Relaxed structures from a DFT study of a regular Hf-O bond near the interface of amorphous HfO2 on amorphous InGa3Zn2O8

They can include metastable forms and reference structures, such as a clean host or a free molecule. Learned potentials proposed many of the starting structures, and made any amorphous part.

A reaction's end (Ga30H2Hf40In10O160Zn20), relaxed in r2SCAN:
262
Lattice="11 0 0 0 11 0 0 0 25.96" pbc="T T T"
O 6.281 8.382 0.03
Ga 0.883 4.828 0.211
O 0.777 1.306 0.361
Ga 1.862 9.283 0.721
O 4.266 10.961 0.691
O 4.549 5.726 0.765
O 0.402 8.165 0.891
O 3.484 8.402 0.938
Zn 4.816 1.872 1.009
O 10.309 5.857 0.952
In 9.792 2.414 1.107
O 7.784 9.931 1.278
Zn 7.35 0.822 1.686
O 1.854 5.523 1.681
O 7.211 5.835 1.724
Zn 7.106 7.947 1.784
In 9.842 9.761 1.826
O 1.118 10.398 1.979
Ga 1.481 1.302 2.132
O 6.279 2.601 2.144
Zn 5.739 4.549 2.081
Ga 4.556 9.753 2.116
O 3.226 2.032 2.211
Ga 0.523 6.774 2.275
O 0.635 3.026 2.371
O 9.023 7.757 2.385
O 9.408 0.825 2.464
Ga 8.923 5.615 2.548
In 3.514 6.737 2.491
O 8.966 3.72 2.574
Zn 2.668 3.841 2.711
O 5.272 8.063 2.881
O 5.837 0.032 2.961
O 1.754 7.893 3.088
O 4.277 4.876 3.399
O 3.407 10.149 3.514
Zn 7.6 2.861 3.626
O 10.629 5.8 3.577
Zn 4.107 0.995 3.73
Ga 1.55 9.675 3.775
Ga 0.179 4.056 3.88
O 10.357 9.622 3.983
O 1.225 0.759 4.09
O 8.213 6.029 4.318
In 10.129 0.776 4.509
In 9.091 7.938 4.519
Ga 6.792 10.641 4.466
O 1.916 4.244 4.565
Ga 5.491 7.882 4.732
O 7.138 8.879 4.72
O 8.059 0.963 4.932
O 3.456 6.869 4.877
O 10.268 2.95 5.033
O 6.642 3.537 5.104
Ga 3.481 5.024 5.18
O 3.721 1.98 5.273
Ga 7.232 5.174 5.563
O 1.642 9.285 5.611
O 5.898 6.413 5.718
O 5.888 0.234 5.957
In 1.938 1.275 6.034
Ga 2.78 7.993 6.146
Zn 5.098 2.902 6.181
O 4.594 8.673 6.341
O 9.761 7.898 6.477
O 10.847 0.325 6.564
Zn 0.043 9.313 6.707
Ga 7.477 1.102 6.762
Ga 10.456 3.398 6.804
O 4.095 4.517 6.856
Ga 4.761 10.371 7.1
O 1.078 2.676 7.318
O 10.541 5.146 7.297
O 7.941 5.185 7.289
O 3.052 0.011 7.39
Zn 5.673 7.204 7.424
O 6.332 2.308 7.575
O 9.105 2.308 7.566
Ga 9.127 6.612 7.635
O 2.046 7.418 7.726
O 8.333 10.743 7.771
Ga 9.943 0.62 8.212
O 7.418 7.642 8.226
Zn 0.932 5.871 8.298
O 5.796 10.402 8.601
In 7.704 3.594 8.682
O 0.407 9.819 8.669
Ga 4.212 4.653 8.795
O 4.554 6.643 8.89
Ga 7.457 9.415 8.853
Ga 2.215 10.336 8.9
Zn 1.771 2.661 9.035
Zn 5.474 1.517 9.176
O 3.777 2.854 9.154
O 10.213 6.9 9.219
Ga 2.86 7.382 9.466
O 6.018 4.61 9.596
O 2.376 5.456 9.611
O 3.477 9.17 9.569
O 1.956 0.775 9.968
O 9.918 1.001 10.041
Ga 10.728 8.697 10.028
O 7.185 2.032 10.079
O 8.949 9.328 10.13
In 6.329 6.633 10.199
O 8.869 4.158 10.444
O 6.43 8.827 10.479
O 1.35 7.842 10.608
Ga 9.56 5.87 10.683
Ga 4.872 9.879 10.682
O 4.847 0.701 10.783
O 1.127 3.14 10.766
Ga 8.315 0.921 11.017
Zn 0.503 0.457 11.153
In 3.323 1.994 11.214
O 8.152 6.857 11.186
Ga 1.84 4.798 11.431
Zn 7.204 3.462 11.539
O 3.541 4.024 11.692
O 10.978 5.329 11.692
Ga 7.954 8.8 11.692
O 5.065 6.699 11.86
O 0.089 9.613 11.857
In 10.257 3.147 12.025
O 7.693 10.671 12.212
O 4.517 9.373 12.394
O 8.332 2.101 12.498
Ga 4.721 5.081 12.527
Ga 1.135 8.045 12.502
O 10.959 1.294 12.819
O 2.107 6.328 12.832
O 2.788 0.937 12.92
O 6.23 4.142 12.959
Zn 5.685 8.06 13.204
O 1.272 3.725 13.333
O 10.578 7.418 13.398
O 7.588 8.235 13.383
Zn 10.354 10.411 13.465
Zn 3.452 10.225 13.633
O 9.693 4.208 13.807
Hf 0.234 5.531 13.873
Hf 7.39 0.803 14.087
Hf 1.542 1.94 14.107
O 2.096 8.627 14.068
O 4.288 5.255 14.371
Zn 8.9 7.447 14.554
O 5.701 2.029 14.685
Hf 3.161 6.931 14.728
O 8.909 10.684 14.732
Hf 5.732 4.023 15.027
O 4.896 7.954 14.972
O 0.523 10.823 15.044
O 8.436 2.147 15.328
O 6.101 10.62 15.266
O 1.64 5.674 15.373
O 3.009 2.45 15.492
O 3.286 10.586 15.519
O 7.314 5.081 15.57
O 10.048 5.975 15.606
O 0.373 2.223 15.757
Hf 9.113 4.099 15.808
Hf 9.92 0.87 16.099
Hf 4.573 1.004 16.103
O 7.909 7.877 16.171
Hf 1.548 9.483 16.15
Hf 6.133 8.866 16.44
O 2.659 7.685 16.62
O 10.964 8.141 16.686
O 5.382 3.952 17.002
O 10.938 4.152 17.05
Hf 1.809 3.027 17.15
Hf 0.662 6.246 17.077
O 10.087 10.412 17.494
O 5.926 1.223 17.594
O 5.427 7.213 17.559
O 8.408 4.302 17.709
Hf 9.122 8.511 17.748
Hf 6.819 5.674 17.779
O 3.472 1.895 17.889
O 9.485 1.869 17.867
O 4.906 9.744 17.937
O 7.468 9.717 17.887
O 2.162 10.127 17.877
O 2.164 4.866 18.021
Hf 3.604 8.144 18.478
O 1.022 1.843 18.565
O 8.208 6.865 18.671
Hf 5.259 2.861 18.774
Hf 10.029 3.683 18.889
O 10.722 5.798 18.891
O 1.625 7.583 19.043
Hf 9.97 0.444 19.246
Hf 6.341 10.931 19.183
Hf 2.614 0.518 19.323
O 6.008 4.817 19.382
O 10.108 8.434 19.537
O 3.812 6.523 19.719
O 6.889 2.122 19.776
Hf 1.752 5.683 19.907
O 4.593 0.939 19.99
O 0.67 10.815 20.111
O 8.273 10.82 20.123
O 3.175 9.501 20.155
O 0.68 3.932 20.308
O 8.82 4.558 20.258
O 4.192 3.419 20.427
Hf 9.437 6.537 20.435
O 9.794 2.118 20.463
Hf 0.895 8.85 20.721
O 6.053 9.664 20.841
Hf 4.736 5.304 21.141
O 2.324 1.599 21.178
Hf 7.642 3.22 21.269
O 0.378 6.773 21.296
O 7.942 7.625 21.291
Hf 0.524 2.338 21.515
O 2.639 5.424 21.71
Hf 7.955 9.591 21.769
Hf 4.342 8.982 21.878
O 10.031 9.323 21.857
Hf 4.225 1.976 21.957
O 6.633 4.856 21.961
O 5.272 7.119 22.069
O 2.46 8.132 22.101
H 1.176 10.001 22.369
O 6.253 2.103 22.506
O 9.134 5.719 22.498
O 4.303 10.934 22.525
O 8.743 2.797 22.935
O 4.254 3.902 22.916
Hf 7.217 6.622 22.938
Hf 1.659 6.584 23.044
O 0.518 3.548 23.101
O 0.274 1.033 23.298
O 8.559 10.774 23.401
O 7.105 8.672 23.476
Hf 10.618 10.141 23.544
Hf 9.686 4.37 23.855
O 0.437 8.186 23.926
O 3.164 1.627 24.067
O 4.24 8.924 24.061
H 1.954 9.34 24.345
Hf 7.183 2.186 24.382
O 3.14 6.301 24.407
O 0.321 5.765 24.537
O 5.819 5.913 24.494
Hf 1.287 2.2 24.647
Hf 4.13 10.892 24.559
O 6.133 0.293 24.732
Hf 4.188 4.429 24.784
O 8.479 6.657 24.756
O 8.037 3.955 25.013
O 1.98 10.084 24.981
Hf 7.556 9.877 25.106
Hf 10.235 7.368 25.338
O 5.461 2.943 25.402
Hf 4.652 7.408 25.355
O 9.615 9.401 25.362
O 10.691 3.478 25.537
O 2.357 3.824 25.48
Zn 7.26 5.499 25.823
O 8.273 1.316 25.896

A reaction's end (Ga30H2Hf40In10O160Zn20), relaxed in r2SCAN:
262
Lattice="11 0 0 0 11 0 0 0 25.96" pbc="T T T"
O 8.167 1.458 0.002
O 6.247 8.372 0.019
Ga 0.86 4.828 0.162
O 0.884 1.442 0.445
Ga 1.787 9.379 0.56
O 4.262 0.005 0.669
O 4.5 5.749 0.742
O 0.454 8.111 0.85
O 10.265 5.826 0.938
O 3.42 8.468 0.91
Zn 4.76 1.899 1.007
In 9.778 2.496 1.174
O 7.699 9.971 1.286
Zn 7.282 0.856 1.698
O 1.82 5.509 1.651
O 7.166 5.86 1.705
Zn 7.056 7.975 1.793
In 9.781 9.777 1.817
O 1.036 10.387 1.953
Zn 5.692 4.579 2.067
Ga 4.487 9.786 2.094
Ga 1.47 1.313 2.201
O 6.2 2.636 2.162
O 3.207 2.066 2.259
Ga 0.504 6.773 2.251
O 0.591 3.051 2.445
O 8.987 7.771 2.354
O 9.377 0.85 2.45
Ga 8.875 5.633 2.545
In 3.463 6.773 2.458
O 8.883 3.748 2.599
Zn 2.625 3.874 2.724
O 5.221 8.091 2.861
O 5.782 0.057 2.982
O 1.711 7.851 3.144
O 4.242 4.928 3.39
O 3.343 10.18 3.489
Zn 7.518 2.875 3.632
O 10.583 5.829 3.563
Zn 4.097 1.017 3.748
Ga 1.503 9.656 3.732
Ga 0.162 4.108 3.931
O 10.301 9.633 3.981
O 1.181 0.757 4.091
O 8.166 6.048 4.31
In 10.09 0.799 4.494
In 9.057 7.947 4.505
Ga 6.756 10.64 4.467
O 1.9 4.321 4.59
Ga 5.433 7.876 4.719
O 7.093 8.875 4.7
O 8.025 0.971 4.928
O 3.476 6.928 4.882
O 10.242 2.973 5.049
O 6.595 3.55 5.129
Ga 3.482 5.078 5.181
O 3.681 1.966 5.308
Ga 7.205 5.185 5.567
O 1.615 9.321 5.596
O 5.878 6.426 5.727
O 5.873 0.239 5.971
In 1.901 1.229 6.042
Ga 2.761 8.04 6.143
Zn 5.051 2.907 6.203
O 4.579 8.695 6.358
O 9.739 7.898 6.466
O 10.811 0.325 6.556
Zn 0.011 9.32 6.688
Ga 7.457 1.111 6.761
Ga 10.442 3.396 6.819
O 4.072 4.539 6.859
Ga 4.75 10.385 7.119
O 1.051 2.645 7.329
O 10.537 5.147 7.3
O 7.937 5.188 7.286
O 3.035 0.002 7.407
Zn 5.657 7.233 7.423
O 6.311 2.314 7.583
O 9.083 2.31 7.572
Ga 9.12 6.613 7.629
O 2.042 7.432 7.722
O 8.313 10.751 7.776
Ga 9.925 0.627 8.209
O 7.408 7.645 8.233
Zn 0.935 5.88 8.28
O 5.783 10.403 8.623
In 7.689 3.599 8.679
O 0.397 9.817 8.663
Ga 4.204 4.662 8.794
O 4.552 6.652 8.896
Ga 7.45 9.418 8.857
Ga 2.202 10.326 8.912
Zn 1.776 2.653 9.029
Zn 5.468 1.525 9.187
O 3.774 2.859 9.152
O 10.208 6.901 9.215
Ga 2.859 7.385 9.461
O 6.011 4.614 9.599
O 2.375 5.458 9.602
O 3.47 9.171 9.587
O 1.954 0.77 9.977
O 9.917 1.003 10.04
Ga 10.722 8.689 10.017
O 7.184 2.035 10.084
O 8.948 9.331 10.129
In 6.332 6.637 10.193
O 8.871 4.155 10.44
O 6.432 8.827 10.487
O 1.344 7.835 10.603
Ga 9.563 5.866 10.679
Ga 4.875 9.886 10.682
O 4.849 0.708 10.797
O 1.137 3.139 10.765
Ga 8.314 0.919 11.014
Zn 0.495 0.443 11.147
In 3.316 1.993 11.216
O 8.157 6.854 11.187
Ga 1.849 4.801 11.418
Zn 7.219 3.46 11.539
O 3.549 4.023 11.688
O 10.982 5.322 11.688
Ga 7.96 8.796 11.691
O 5.077 6.691 11.866
O 0.086 9.601 11.857
In 10.268 3.139 12.014
O 7.7 10.669 12.212
O 4.528 9.373 12.397
O 8.344 2.095 12.499
Ga 4.739 5.067 12.523
Ga 1.14 8.039 12.495
O 10.966 1.285 12.817
O 2.115 6.32 12.82
O 2.798 0.927 12.924
O 6.249 4.135 12.964
Zn 5.697 8.057 13.195
O 1.284 3.715 13.33
O 10.592 7.406 13.405
O 7.601 8.236 13.385
Zn 10.367 10.4 13.466
Zn 3.46 10.219 13.638
O 9.706 4.193 13.805
Hf 0.249 5.516 13.87
Hf 7.411 0.796 14.08
Hf 1.547 1.93 14.099
O 2.109 8.617 14.059
O 4.305 5.237 14.371
Zn 8.922 7.436 14.538
O 5.72 2.018 14.684
Hf 3.18 6.916 14.707
O 8.922 10.666 14.733
Hf 5.755 4.011 15.028
O 4.917 7.939 14.967
O 0.54 10.806 15.045
O 8.456 2.127 15.332
O 6.122 10.608 15.259
O 1.662 5.66 15.363
O 3.015 2.424 15.492
O 3.305 10.567 15.533
O 7.342 5.057 15.581
O 10.075 5.944 15.613
O 0.372 2.21 15.745
Hf 9.145 4.072 15.807
Hf 9.936 0.844 16.101
Hf 4.601 0.986 16.102
Hf 1.563 9.456 16.145
O 7.942 7.857 16.16
Hf 6.165 8.857 16.419
O 2.695 7.663 16.596
O 10.991 8.105 16.691
O 5.408 3.932 17.006
Hf 1.825 2.987 17.144
O 10.96 4.118 17.062
Hf 0.69 6.205 17.078
O 5.471 7.183 17.543
O 10.129 10.374 17.488
O 5.956 1.202 17.594
O 8.44 4.268 17.715
Hf 9.137 8.485 17.732
Hf 6.855 5.633 17.781
O 9.511 1.824 17.878
O 3.502 1.869 17.881
O 4.944 9.71 17.917
O 7.5 9.698 17.88
O 2.155 10.07 17.891
O 2.189 4.821 18.006
Hf 3.679 8.078 18.427
O 1.045 1.763 18.539
O 8.236 6.842 18.682
Hf 5.287 2.84 18.781
Hf 10.052 3.639 18.899
O 10.748 5.761 18.903
O 1.648 7.506 18.978
Hf 10.065 0.403 19.244
Hf 6.405 10.928 19.198
Hf 2.685 0.487 19.301
O 6.065 4.778 19.39
O 10.132 8.433 19.533
O 3.829 6.452 19.662
O 6.924 2.095 19.784
Hf 1.776 5.61 19.914
O 4.641 0.919 19.976
O 3.258 9.414 20.088
O 8.352 10.795 20.11
O 0.775 10.787 20.17
O 0.733 3.883 20.304
O 8.857 4.516 20.273
O 4.196 3.43 20.411
Hf 9.458 6.49 20.442
O 9.856 2.068 20.451
Hf 0.963 8.767 20.503
O 6.13 9.723 20.899
O 2.388 1.595 21.096
Hf 4.746 5.311 21.148
Hf 7.624 3.224 21.285
O 0.401 6.781 21.263
O 8.052 7.667 21.322
Hf 0.573 2.247 21.502
O 2.656 5.574 21.736
Hf 8.083 9.614 21.79
Hf 4.372 9.031 21.859
O 10.255 9.459 21.909
Hf 4.226 1.992 21.974
O 6.641 4.882 21.958
O 5.281 7.158 22.001
O 2.279 8.425 22.137
O 6.23 2.125 22.499
O 9.133 5.704 22.495
O 4.246 10.949 22.52
O 8.716 2.748 22.932
O 4.251 3.959 22.879
Hf 7.217 6.653 22.942
O 0.486 3.434 23.1
Hf 1.623 6.749 23.06
O 0.521 0.88 23.153
O 7.098 8.703 23.44
O 8.639 10.723 23.477
Hf 10.671 10.134 23.715
Hf 9.678 4.322 23.827
O 3.207 1.712 23.999
O 0.338 8.193 23.965
O 4.252 8.915 24.017
Hf 7.078 2.227 24.42
O 3.084 6.352 24.4
O 0.292 5.762 24.488
O 5.765 5.963 24.46
Hf 1.323 2.158 24.636
Hf 3.931 10.852 24.559
O 6.085 0.301 24.716
O 8.411 6.705 24.743
Hf 4.144 4.481 24.752
O 7.983 4.017 24.94
O 1.904 10.3 24.949
H 9.79 0.742 25.022
Hf 7.46 9.872 25.11
H 10.453 0.622 25.362
O 5.407 3.01 25.416
O 2.325 3.837 25.418
Hf 10.175 7.337 25.377
Hf 4.593 7.446 25.361
O 10.658 3.457 25.52
O 9.549 9.354 25.475
Zn 7.205 5.531 25.802

A reaction's end (Ga30H2Hf40In10O160Zn20), relaxed in r2SCAN:
262
Lattice="11 0 0 0 11 0 0 0 25.96" pbc="T T T"
O 1.317 1.335 0.316
Ga 0.874 4.736 0.275
H 10.446 10.774 0.341
O 4.55 5.699 0.736
Ga 1.856 9.244 0.673
O 4.399 10.97 0.691
O 10.325 5.763 0.947
O 0.407 8.122 0.858
O 3.52 8.404 0.921
Zn 4.857 1.885 1.035
In 9.413 2.589 1.009
O 7.715 9.879 1.309
Zn 7.285 0.764 1.741
O 1.87 5.524 1.684
O 7.206 5.844 1.723
Zn 7.117 7.94 1.783
In 9.819 9.907 1.757
O 1.369 10.438 2.026
O 6.351 2.657 2.123
Zn 5.753 4.561 2.147
Ga 4.562 9.781 2.138
Ga 1.571 1.346 2.218
O 3.323 2.067 2.299
O 0.663 3.031 2.294
Ga 0.541 6.797 2.27
O 9.059 7.741 2.354
O 9.207 1.065 2.506
In 3.531 6.75 2.467
Ga 8.919 5.705 2.587
O 9.011 3.826 2.659
Zn 2.686 3.868 2.731
O 5.283 8.075 2.873
O 5.852 0.078 3.015
O 1.792 7.916 3.058
O 4.279 4.92 3.418
O 10.658 5.842 3.579
O 3.525 10.132 3.645
Zn 7.666 2.819 3.655
Zn 4.171 1.017 3.809
Ga 0.139 4.059 3.795
Ga 1.661 9.697 3.752
O 10.257 9.736 3.884
O 1.229 0.807 4.115
O 8.224 6.109 4.349
In 10.117 0.833 4.482
In 9.087 8.028 4.488
Ga 6.801 10.665 4.516
O 1.887 4.24 4.556
Ga 5.461 7.913 4.731
O 7.116 8.902 4.748
O 3.432 6.895 4.889
O 8.059 0.988 4.992
O 10.273 2.979 5.019
O 6.655 3.577 5.082
Ga 3.432 5.053 5.185
O 3.728 2.024 5.321
Ga 7.227 5.219 5.551
O 1.586 9.28 5.573
O 5.877 6.44 5.713
O 5.874 0.27 5.986
In 1.926 1.348 6.045
Ga 2.755 8.026 6.144
Zn 5.114 2.975 6.177
O 4.571 8.698 6.355
O 9.741 7.964 6.461
O 10.838 0.372 6.568
Zn 0.024 9.37 6.711
Ga 7.462 1.14 6.793
Ga 10.445 3.453 6.782
O 4.071 4.558 6.861
Ga 4.735 10.399 7.106
O 1.058 2.733 7.333
O 7.928 5.228 7.287
O 10.528 5.201 7.272
O 3.017 0.022 7.377
Zn 5.657 7.232 7.416
O 6.324 2.361 7.585
O 9.106 2.363 7.575
Ga 9.117 6.659 7.605
O 2.028 7.462 7.731
O 8.322 10.797 7.809
Ga 9.94 0.68 8.212
O 7.402 7.679 8.222
Zn 0.92 5.909 8.282
O 5.774 10.434 8.61
In 7.699 3.638 8.683
O 0.396 9.849 8.673
Ga 4.198 4.68 8.791
O 4.543 6.673 8.892
Ga 7.442 9.448 8.852
Ga 2.2 10.361 8.899
Zn 1.762 2.688 9.042
Zn 5.47 1.55 9.177
O 3.767 2.877 9.153
O 10.198 6.93 9.208
Ga 2.852 7.412 9.459
O 6.005 4.637 9.6
O 2.363 5.479 9.598
O 3.463 9.202 9.578
O 1.953 0.8 9.975
Ga 10.715 8.716 10.016
O 9.925 1.039 10.052
O 7.187 2.058 10.078
O 8.939 9.359 10.131
In 6.324 6.661 10.184
O 8.864 4.178 10.449
O 6.419 8.85 10.477
O 1.339 7.857 10.601
Ga 9.556 5.891 10.671
Ga 4.865 9.909 10.68
O 4.855 0.731 10.792
O 1.127 3.162 10.779
Ga 8.308 0.932 11.004
Zn 0.503 0.467 11.16
In 3.325 2.017 11.208
O 8.147 6.877 11.18
Ga 1.841 4.834 11.414
Zn 7.215 3.471 11.548
O 3.537 4.048 11.682
O 10.973 5.348 11.683
Ga 7.946 8.817 11.681
O 0.08 9.624 11.848
O 5.075 6.708 11.863
In 10.264 3.144 12.005
O 7.678 10.689 12.203
O 4.51 9.395 12.393
O 8.347 2.102 12.496
Ga 4.739 5.082 12.512
Ga 1.132 8.061 12.49
O 10.986 1.302 12.845
O 2.098 6.341 12.811
O 2.816 0.961 12.928
O 6.221 4.119 12.972
Zn 5.681 8.079 13.192
O 1.282 3.752 13.343
O 10.579 7.436 13.402
O 7.583 8.258 13.374
Zn 10.347 10.406 13.459
Zn 3.442 10.232 13.641
O 9.693 4.203 13.783
Hf 0.225 5.54 13.86
Hf 7.399 0.803 14.072
Hf 1.579 1.98 14.096
O 2.106 8.629 14.051
O 4.27 5.247 14.352
Zn 8.916 7.488 14.528
O 5.719 2.011 14.687
Hf 3.162 6.927 14.698
O 8.887 10.661 14.727
Hf 5.68 3.999 15.036
O 4.901 7.945 14.963
O 0.465 10.712 15.058
O 8.476 2.129 15.318
O 6.098 10.604 15.264
O 1.636 5.684 15.35
O 3.056 2.484 15.494
O 3.258 10.596 15.534
O 7.271 5.055 15.573
O 10.041 5.954 15.599
O 0.453 2.101 15.781
Hf 9.081 4.1 15.768
Hf 9.924 0.819 16.099
Hf 4.589 0.98 16.102
O 7.929 7.876 16.145
Hf 1.541 9.438 16.154
Hf 6.142 8.849 16.421
O 2.689 7.662 16.597
O 10.972 8.086 16.711
O 5.376 3.904 17.02
O 10.925 4.083 17.008
Hf 0.658 6.182 17.068
Hf 1.817 2.956 17.161
O 5.452 7.158 17.538
O 10.072 10.356 17.502
O 5.925 1.172 17.606
O 8.404 4.241 17.682
Hf 9.11 8.462 17.74
Hf 6.817 5.604 17.791
O 3.464 1.827 17.887
O 9.489 1.795 17.881
O 4.909 9.683 17.923
O 7.461 9.665 17.903
O 2.092 10.082 17.902
O 2.154 4.798 18
Hf 3.661 8.048 18.433
O 1.006 1.767 18.594
O 8.214 6.812 18.664
Hf 5.257 2.81 18.792
Hf 10.018 3.611 18.858
O 10.727 5.725 18.884
O 1.631 7.477 18.977
Hf 6.373 10.897 19.211
Hf 10.022 0.377 19.253
Hf 2.637 0.465 19.325
O 6.031 4.747 19.399
O 10.117 8.407 19.542
O 3.811 6.43 19.676
O 6.894 2.063 19.782
Hf 1.756 5.583 19.915
O 4.601 0.891 19.987
O 3.215 9.391 20.086
O 8.321 10.76 20.123
O 8.807 4.487 20.208
O 0.72 10.765 20.209
O 0.683 3.859 20.297
O 4.149 3.398 20.406
Hf 9.452 6.447 20.429
O 9.769 2.054 20.472
Hf 0.948 8.73 20.51
O 6.096 9.684 20.911
O 2.33 1.574 21.137
Hf 4.728 5.272 21.158
Hf 7.632 3.194 21.274
O 0.4 6.752 21.258
O 8.039 7.621 21.301
Hf 0.508 2.239 21.478
O 2.638 5.514 21.731
Hf 8.038 9.572 21.804
Hf 4.337 8.98 21.869
Hf 4.212 1.95 21.963
O 6.636 4.839 21.956
O 5.273 7.105 22.027
O 10.224 9.392 21.959
O 2.285 8.364 22.13
O 9.155 5.62 22.413
O 6.222 2.071 22.461
O 4.17 10.896 22.5
O 4.258 3.928 22.879
Hf 7.239 6.597 22.919
O 8.633 2.829 23.01
O 0.433 3.476 23.044
Hf 1.639 6.692 23.078
O 0.404 0.885 23.284
O 8.585 10.764 23.438
O 7.131 8.621 23.454
Hf 10.562 10.073 23.753
Hf 9.636 4.375 23.924
O 3.211 1.691 23.956
O 0.417 8.163 24.015
O 4.272 8.89 24.028
Hf 7.087 2.091 24.379
O 3.155 6.322 24.362
Hf 1.35 2.281 24.497
O 0.334 5.682 24.502
O 5.846 5.878 24.478
O 6.024 0.26 24.579
Hf 3.964 10.826 24.555
O 8.549 6.267 24.676
Hf 4.196 4.445 24.761
Hf 7.444 9.876 25.137
O 1.985 10.238 25.101
O 9.318 9.029 25.157
O 8.16 3.718 25.329
O 5.455 2.945 25.376
O 2.362 3.866 25.423
Hf 10.214 7.252 25.365
Hf 4.653 7.399 25.353
O 10.749 3.317 25.541
Zn 7.216 5.353 25.843
H 1.55 0.41 25.921
O 8.11 1.113 25.862
O 6.31 8.306 25.954
